Relaxed structures from a DFT study of Sn on Ga's site next to interstitial H in GaN (P63mc)

They can include metastable forms, forms that only their symmetry keeps from distorting, and reference structures, such as a clean host or a free molecule. Many lattices were held, and may come from another functional. Learned potentials proposed many of the starting structures, and made any amorphous part.

A supercell with the defect (77 Ga, 1 H, 78 N and 1 Sn atoms), relaxed in r2SCAN:
157
Lattice="11.1438 -2.7574 5.1846 -1.592 -8.2721 10.3692 6.3679 -5.5148 -10.3692" pbc="T T T"
N 7.96 -6.43 -8.426
Ga 6.369 -7.35 -7.779
N 12.734 -7.357 -5.826
N 6.37 -7.348 -5.829
N 9.551 -7.35 -5.83
N 4.759 -4.609 -5.779
Ga 6.376 -9.188 -5.204
Ga 4.777 -6.447 -5.166
Ga 7.961 -6.44 -5.172
Ga 11.141 -6.438 -5.181
N 6.38 -9.186 -3.259
N 9.564 -9.185 -3.251
N 12.737 -9.192 -3.233
N 15.913 -9.198 -3.231
N 4.78 -6.445 -3.219
N 7.957 -6.437 -3.223
N 11.138 -6.436 -3.231
N 3.184 -3.684 -3.222
N 6.367 -3.678 -3.225
Ga 4.765 -10.073 -2.667
Ga 7.973 -10.106 -2.618
Ga 11.143 -10.109 -2.593
Ga 14.322 -10.117 -2.593
Ga 6.371 -7.364 -2.576
Ga 9.549 -7.356 -2.59
Ga 12.723 -7.355 -2.591
Ga 4.779 -4.602 -2.59
Ga 7.958 -4.598 -2.588
Ga 15.862 -7.386 -2.531
N 6.462 -13.002 -0.745
N 8.017 -10.082 -0.69
N 4.709 -9.963 -0.744
N 11.16 -10.109 -0.64
N 14.331 -10.106 -0.644
N 6.376 -7.368 -0.626
N 12.734 -7.35 -0.639
N 3.166 -7.316 -0.644
N 9.558 -7.343 -0.639
N 4.788 -4.608 -0.638
N 7.963 -4.597 -0.636
N 11.143 -4.597 -0.647
N 3.212 -1.872 -0.642
Sn 4.895 -11.881 0.033
Ga 7.94 -11.915 0.021
Ga 11.141 -11.948 0
Ga 14.317 -11.945 -0.022
Ga 6.392 -9.233 0.024
Ga 9.571 -9.182 -0.008
Ga 12.741 -9.188 0.001
Ga 4.786 -6.445 0
Ga 7.957 -6.439 0.003
Ga 11.143 -6.432 0
Ga 14.318 -6.434 0.017
Ga 3.199 -3.698 -0.002
Ga 6.372 -3.679 0
Ga 9.554 -3.679 -0.006
Ga 1.618 -0.987 -0.012
H 6.368 -11.031 0.684
N 14.306 -11.933 1.92
N 3.188 -9.194 1.943
N 9.547 -9.195 1.949
N 9.557 -3.674 1.95
N 9.558 -14.713 1.955
N 7.995 -11.974 1.996
N 11.149 -11.948 1.954
N 12.73 -9.186 1.953
N 6.366 -9.148 1.997
N 1.59 -6.434 1.951
N 4.774 -6.428 1.954
N 7.965 -6.425 1.956
N 11.14 -6.437 1.953
N 3.184 -3.675 1.95
N 6.372 -3.679 1.953
N 4.716 -11.982 2.112
Ga 6.39 -12.876 2.633
Ga 9.573 -12.879 2.608
Ga 12.736 -12.863 2.586
Ga 4.781 -10.085 2.634
Ga 7.954 -10.115 2.596
Ga 11.139 -10.111 2.59
Ga 14.32 -10.103 2.589
Ga 3.185 -7.351 2.587
Ga 9.548 -7.357 2.59
Ga 12.731 -7.352 2.596
Ga 6.371 -7.327 2.61
Ga 1.593 -4.593 2.584
Ga 4.775 -4.593 2.589
Ga 7.965 -4.593 2.59
Ga 11.146 -4.6 2.586
Ga 3.187 -1.837 2.588
Ga 6.37 -1.843 2.588
N 14.311 -15.633 4.537
N 12.723 -12.866 4.544
N 1.602 -10.116 4.541
N 11.138 -10.109 4.546
N 3.188 -7.355 4.537
N 9.546 -7.357 4.546
N 12.732 -7.345 4.548
N 1.598 -4.593 4.532
N 4.779 -4.596 4.54
N 7.96 -4.595 4.545
N 11.138 -4.607 4.542
N 6.37 -12.873 4.573
N 9.556 -12.873 4.562
N 4.775 -10.105 4.574
N 7.957 -10.112 4.553
N 6.367 -7.343 4.563
Ga 12.716 -14.702 5.189
Ga 4.771 -11.953 5.192
Ga 7.963 -11.949 5.192
Ga 11.136 -11.946 5.191
Ga 14.283 -11.897 5.172
Ga 3.182 -9.186 5.196
Ga 6.372 -9.185 5.193
Ga 9.546 -9.194 5.187
Ga 12.722 -9.177 5.184
Ga 1.6 -6.43 5.165
Ga 4.772 -6.432 5.189
Ga 7.959 -6.433 5.189
Ga 11.136 -6.442 5.183
Ga 3.19 -3.674 5.173
Ga 6.367 -3.68 5.185
Ga 9.549 -3.692 5.189
N 12.724 -14.711 7.14
N 11.147 -11.95 7.142
N 7.959 -11.948 7.143
N 3.183 -9.187 7.146
N 6.368 -9.193 7.144
N 9.551 -9.192 7.139
N 1.604 -6.431 7.111
N 4.772 -6.433 7.14
N 7.958 -6.438 7.14
N 11.142 -6.432 7.136
Ga 0.026 -7.385 7.701
Ga 9.549 -12.87 7.772
Ga 12.741 -12.871 7.776
Ga 1.599 -10.119 7.777
Ga 4.775 -10.111 7.78
Ga 7.959 -10.11 7.778
Ga 11.144 -10.11 7.773
Ga 6.362 -7.355 7.775
Ga 9.551 -7.353 7.774
Ga 3.181 -7.347 7.791
N 4.778 -10.111 9.733
N 7.961 -10.109 9.733
N 11.146 -10.112 9.727
N 6.363 -7.355 9.724
N 9.552 -7.351 9.727
N 3.18 -7.345 9.741
Ga 11.146 -11.962 10.345
Ga 3.187 -9.185 10.371
Ga 6.366 -9.189 10.365
Ga 9.554 -9.191 10.36
N 11.148 -11.982 12.288
N 6.369 -9.189 12.321
N 9.56 -9.188 12.323
Ga 7.96 -10.109 12.937
